Relaxed structures: Pm-3m Fe4N(100) on R-3c LaAlO3(01-12)

2 cells of Fe4N(100) on 1 of LaAlO3(01-12), with [01-1] along [01-1-1]; the film is strained by −0.2% and −0.4% in the plane and +0.3% along its normal. The learned potential PET-MAD placed the film on the substrate, for up to three pairs of terminations. DFT then relaxed up to 6 Å on each side of the interface, with the rest of the substrate held and the rest of the film rigid, and the same atoms of each slab alone.

The interface (10 Al, 32 Fe, 10 La, 8 N and 30 O atoms), relaxed in r2SCAN+rVV10:
90
Lattice="5.3394 0 0 0 5.3496 0 0 0 48" pbc="T T F"
O 5.307 0.325 7.038
La 5.307 2.429 7.311
O 1.272 3.896 8.831
O 3.967 3.921 8.821
Al 5.299 5.266 8.831
O 1.316 1.389 9.072
O 3.975 1.41 9.074
Al 2.634 2.71 9.155
La 2.624 0.03 10.771
O 5.309 5.194 10.802
La 5.296 2.684 10.896
O 2.642 2.849 10.924
O 3.899 1.262 12.644
O 1.229 1.413 12.644
Al 5.309 0 12.75
Al 2.639 2.675 12.75
O 4.049 3.937 12.856
O 1.38 4.087 12.856
La 2.644 0 14.639
O 5.314 0.15 14.639
O 2.644 2.524 14.639
La 5.314 2.675 14.639
O 1.239 3.937 16.423
O 3.909 4.087 16.423
Al 5.319 0 16.529
Al 2.649 2.675 16.529
O 1.39 1.262 16.635
O 4.06 1.413 16.635
La 2.654 0 18.419
La 5.324 2.675 18.419
O 2.654 2.825 18.419
O 5.324 5.199 18.419
O 3.919 1.262 20.202
O 1.249 1.413 20.202
Al 2.659 2.681 20.287
Al 5.329 5.343 20.312
O 4.067 3.941 20.397
O 1.399 4.092 20.409
La 5.338 2.666 22.143
O 5.328 0.101 22.23
O 2.658 2.559 22.153
La 2.669 5.337 22.29
Al 2.662 2.656 23.95
O 1.308 3.951 24.037
O 4.004 3.964 24.035
O 1.324 1.384 24.143
O 4.016 1.397 24.133
Al 5.334 0.009 24.162
La 5.325 2.678 25.697
O 5.328 5.296 26.134
Fe 1.252 5.31 27.63
Fe 3.958 5.332 27.689
Fe 3.448 2.67 27.895
Fe 1.188 2.639 28.258
Fe 5.215 1.269 29.686
N 3.918 2.637 29.746
Fe 5.221 3.999 29.713
N 1.233 5.313 29.669
Fe 2.584 1.271 29.756
Fe 2.582 4.006 29.778
Fe 1.308 2.634 31.55
Fe 4.002 2.629 31.617
Fe 1.328 5.317 31.59
Fe 4.012 5.312 31.621
Fe 0.048 1.297 33.492
Fe 2.718 1.297 33.492
N 4.053 2.634 33.492
Fe 0.048 3.971 33.492
Fe 2.718 3.971 33.492
N 1.383 5.309 33.492
Fe 1.383 2.634 35.393
Fe 4.053 2.634 35.393
Fe 1.383 5.309 35.393
Fe 4.053 5.309 35.393
Fe 0.048 1.297 37.293
Fe 2.718 1.297 37.293
N 4.053 2.634 37.293
Fe 0.048 3.971 37.293
Fe 2.718 3.971 37.293
N 1.383 5.309 37.293
Fe 1.383 2.634 39.193
Fe 4.053 2.634 39.193
Fe 1.383 5.309 39.193
Fe 4.053 5.309 39.193
Fe 0.048 1.297 41.094
Fe 2.718 1.297 41.094
N 4.053 2.634 41.094
Fe 0.048 3.971 41.094
Fe 2.718 3.971 41.094
N 1.383 5.309 41.094

The strained slab of Pm-3m Fe4N(100) alone (32 Fe and 8 N atoms), relaxed in r2SCAN+rVV10:
40
Lattice="5.3394 0 0 0 5.3496 0 0 0 26.88" pbc="T T F"
Fe 1.203 0.005 6.713
Fe 3.89 2.679 6.708
Fe 3.889 0.005 7.075
Fe 1.229 2.679 7.073
N 1.247 0.005 8.724
Fe 2.583 1.342 8.71
Fe 5.252 1.343 8.711
N 3.917 2.68 8.722
Fe 2.583 4.019 8.71
Fe 5.252 4.017 8.711
Fe 1.266 0.005 10.606
Fe 3.934 0.005 10.599
Fe 1.269 2.68 10.6
Fe 3.939 2.68 10.605
N 1.271 0.006 12.49
Fe 2.606 1.343 12.49
Fe 5.276 1.343 12.49
N 3.941 2.68 12.49
Fe 2.606 4.018 12.49
Fe 5.276 4.018 12.49
Fe 1.271 0.006 14.39
Fe 3.941 0.006 14.39
Fe 1.271 2.68 14.39
Fe 3.941 2.68 14.39
N 1.271 0.006 16.291
Fe 2.606 1.343 16.291
Fe 5.276 1.343 16.291
N 3.941 2.68 16.291
Fe 2.606 4.018 16.291
Fe 5.276 4.018 16.291
Fe 1.271 0.006 18.191
Fe 3.941 0.006 18.191
Fe 1.271 2.68 18.191
Fe 3.941 2.68 18.191
N 1.271 0.006 20.091
Fe 2.606 1.343 20.091
Fe 5.276 1.343 20.091
N 3.941 2.68 20.091
Fe 2.606 4.018 20.091
Fe 5.276 4.018 20.091

The interface (10 Al, 32 Fe, 10 La, 8 N and 30 O atoms), relaxed in r2SCAN+rVV10:
90
Lattice="5.3394 0 0 0 5.3496 0 0 0 48" pbc="T T F"
O 5.307 0.325 6.815
La 5.307 2.429 7.087
O 1.272 3.896 8.608
O 3.967 3.921 8.598
Al 5.299 5.266 8.607
O 1.316 1.389 8.848
O 3.975 1.41 8.851
Al 2.634 2.71 8.932
La 2.624 0.03 10.547
O 5.309 5.194 10.579
La 5.296 2.684 10.672
O 2.642 2.849 10.7
O 3.899 1.262 12.42
O 1.229 1.413 12.42
Al 5.309 0 12.527
Al 2.639 2.675 12.527
O 4.049 3.937 12.633
O 1.38 4.087 12.633
La 2.644 0 14.416
O 5.314 0.15 14.416
O 2.644 2.524 14.416
La 5.314 2.675 14.416
O 1.239 3.937 16.2
O 3.909 4.087 16.2
Al 5.319 0 16.306
Al 2.649 2.675 16.306
O 1.39 1.262 16.412
O 4.06 1.413 16.412
La 2.654 0 18.195
La 5.324 2.675 18.195
O 2.654 2.825 18.195
O 5.324 5.199 18.195
O 3.919 1.262 19.979
O 1.249 1.413 19.979
Al 5.329 0 20.094
Al 2.66 2.678 20.062
O 4.069 3.944 20.189
O 1.399 4.095 20.2
O 2.658 2.531 21.913
La 0.001 2.672 21.94
O 5.331 0.13 22.027
La 2.67 5.338 22.073
Al 2.67 2.658 23.689
O 1.322 3.945 23.794
O 3.991 3.966 23.806
Al 5.334 0.025 23.97
O 1.337 1.417 23.977
O 4.018 1.43 23.954
La 0.009 2.719 25.532
O 5.336 5.208 25.804
Fe 0.026 5.258 27.685
N 3.843 1.123 27.918
N 1.164 3.672 27.88
Fe 2.567 5.01 28.144
Fe 2.458 2.335 28.251
Fe 5.12 2.457 28.513
Fe 3.879 0.975 29.896
Fe 1.13 3.892 29.872
Fe 1.22 1.097 29.977
Fe 3.747 3.774 30.008
Fe 5.175 2.469 31.747
N 3.851 1.12 31.788
Fe 2.502 2.447 31.788
N 1.175 3.794 31.777
Fe 2.52 5.123 31.814
Fe 5.195 5.143 31.811
Fe 1.201 1.125 33.669
Fe 3.871 1.125 33.669
Fe 1.201 3.8 33.669
Fe 3.871 3.8 33.669
N 3.871 1.125 35.569
Fe 2.536 2.462 35.569
Fe 5.206 2.462 35.569
N 1.201 3.8 35.569
Fe 2.536 5.137 35.569
Fe 5.206 5.137 35.569
Fe 1.201 1.125 37.469
Fe 3.871 1.125 37.469
Fe 1.201 3.8 37.469
Fe 3.871 3.8 37.469
N 3.871 1.125 39.37
Fe 2.536 2.462 39.37
Fe 5.206 2.462 39.37
N 1.201 3.8 39.37
Fe 2.536 5.137 39.37
Fe 5.206 5.137 39.37
Fe 1.201 1.125 41.27
Fe 3.871 1.125 41.27
Fe 1.201 3.8 41.27
Fe 3.871 3.8 41.27

The strained slab of Pm-3m Fe4N(100) alone (32 Fe and 8 N atoms), relaxed in r2SCAN+rVV10:
40
Lattice="5.3394 0 0 0 5.3496 0 0 0 26.88" pbc="T T F"
N 3.852 1.025 6.69
N 1.183 3.7 6.69
Fe 2.516 2.361 6.911
Fe 5.186 5.036 6.911
Fe 5.189 2.36 7.044
Fe 2.519 5.035 7.044
Fe 3.881 1.019 8.705
Fe 1.211 3.694 8.705
Fe 1.212 1.02 8.757
Fe 3.882 3.695 8.757
N 3.894 1.017 10.609
Fe 2.559 2.354 10.616
Fe 5.228 2.355 10.608
N 1.224 3.692 10.609
Fe 2.559 5.03 10.608
Fe 5.228 5.029 10.616
Fe 1.226 1.018 12.49
Fe 3.896 1.018 12.49
Fe 1.226 3.693 12.49
Fe 3.896 3.693 12.49
N 3.896 1.018 14.39
Fe 2.561 2.355 14.39
Fe 5.231 2.355 14.39
N 1.226 3.693 14.39
Fe 2.561 5.03 14.39
Fe 5.231 5.03 14.39
Fe 1.226 1.018 16.291
Fe 3.896 1.018 16.291
Fe 1.226 3.693 16.291
Fe 3.896 3.693 16.291
N 3.896 1.018 18.191
Fe 2.561 2.355 18.191
Fe 5.231 2.355 18.191
N 1.226 3.693 18.191
Fe 2.561 5.03 18.191
Fe 5.231 5.03 18.191
Fe 1.226 1.018 20.091
Fe 3.896 1.018 20.091
Fe 1.226 3.693 20.091
Fe 3.896 3.693 20.091
